Relaxed crystal structures

Ba3Sc2IrO9 (P-3m1), relaxed in r2SCAN:
{"group": "P-3m1", "cell": {"a": 5.814, "c": 7.124}, "sites": [["Ir", "1a", 0, 0, 0], ["Sc", "2d", "1/3", "2/3", 0.3436], ["Ba", "1b", 0, 0, 0.5], ["Ba", "2d", "1/3", "2/3", 0.828], ["O", "3f", 0.5, 0, 0.5], ["O", "6i", 0.158, 0.842, 0.1554]]}

Ba3Sc2IrO9 (Immm), relaxed in r2SCAN:
{"group": "Immm", "cell": {"a": 5.809, "b": 17.435, "c": 8.214}, "sites": [["Sc", "2a", 0, 0, 0], ["Sc", "2c", 0.5, 0.5, 0], ["Sc", "4h", 0, 0.335, 0.5], ["Ir", "4g", 0, 0.3333, 0], ["Ba", "4j", 0.5, 0, 0.2409], ["Ba", "8l", 0, 0.163, 0.2448], ["O", "4i", 0, 0, 0.2551], ["O", "8l", 0, 0.3314, 0.2365], ["O", "8n", 0.2521, 0.0871, 0], ["O", "8n", 0.238, 0.2561, 0], ["O", "8n", 0.2358, 0.4122, 0]]}

Ba3Sc2IrO9 (P-3m1), relaxed in HSE06:
{"group": "P-3m1", "cell": {"a": 5.799, "c": 7.112}, "sites": [["Ir", "1a", 0, 0, 0], ["Sc", "2d", "1/3", "2/3", 0.3438], ["Ba", "1b", 0, 0, 0.5], ["Ba", "2d", "1/3", "2/3", 0.8273], ["O", "3f", 0.5, 0, 0.5], ["O", "6i", 0.1571, 0.8429, 0.1543]]}

Ba3Sc2IrO9 (P-3m1), relaxed in r2SCAN:
{"group": "P-3m1", "cell": {"a": 5.812, "c": 14.294}, "sites": [["Sc", "1a", 0, 0, 0], ["Sc", "1b", 0, 0, 0.5], ["Sc", "2d", "1/3", "2/3", 0.6611], ["Ir", "2d", "1/3", "2/3", 0.1632], ["Ba", "2c", 0, 0, 0.259], ["Ba", "2d", "1/3", "2/3", 0.423], ["Ba", "2d", "1/3", "2/3", 0.9163], ["O", "6i", 0.1739, 0.8261, 0.0827], ["O", "6i", 0.4909, 0.5091, 0.2376], ["O", "6i", 0.8336, 0.1664, 0.4112]]}

Sr3Sc2Ir2O12 (P42/n), relaxed in r2SCAN:
{"group": "P4_2/n", "origin": 2, "cell": {"a": 7.927, "c": 7.961}, "sites": [["Sr", "2a", 0.25, 0.25, 0.25], ["Sr", "4e", 0.75, 0.25, 0.248], ["Sc", "4c", 0, 0, 0], ["Ir", "4d", 0, 0, 0.5], ["O", "8g", 0.0095, 0.0107, 0.2591], ["O", "8g", 0.02, 0.2605, 0.0032], ["O", "8g", 0.0332, 0.7591, 0.5026]]}

Ba3Sc2IrO9 (P-3m1), relaxed in r2SCAN:
{"group": "P-3m1", "cell": {"a": 5.859, "c": 14.6}, "sites": [["Sc", "1a", 0, 0, 0], ["Sc", "1b", 0, 0, 0.5], ["Sc", "2d", "1/3", "2/3", 0.3481], ["Ir", "2d", "1/3", "2/3", 0.1538], ["Ba", "2c", 0, 0, 0.2593], ["Ba", "2d", "1/3", "2/3", 0.5803], ["Ba", "2d", "1/3", "2/3", 0.9077], ["O", "6i", 0.1738, 0.8262, 0.0789], ["O", "6i", 0.4843, 0.5157, 0.2332], ["O", "6i", 0.1647, 0.8353, 0.4138]]}

Ra3Sc2IrO9 (P-3m1), relaxed in r2SCAN:
{"group": "P-3m1", "cell": {"a": 5.948, "c": 14.698}, "sites": [["Sc", "1a", 0, 0, 0], ["Sc", "1b", 0, 0, 0.5], ["Sc", "2d", "1/3", "2/3", 0.3501], ["Ir", "2d", "1/3", "2/3", 0.1542], ["Ra", "2c", 0, 0, 0.2569], ["Ra", "2d", "1/3", "2/3", 0.5841], ["Ra", "2d", "1/3", "2/3", 0.9086], ["O", "6i", 0.1741, 0.8259, 0.0792], ["O", "6i", 0.4811, 0.5189, 0.2336], ["O", "6i", 0.165, 0.835, 0.4143]]}
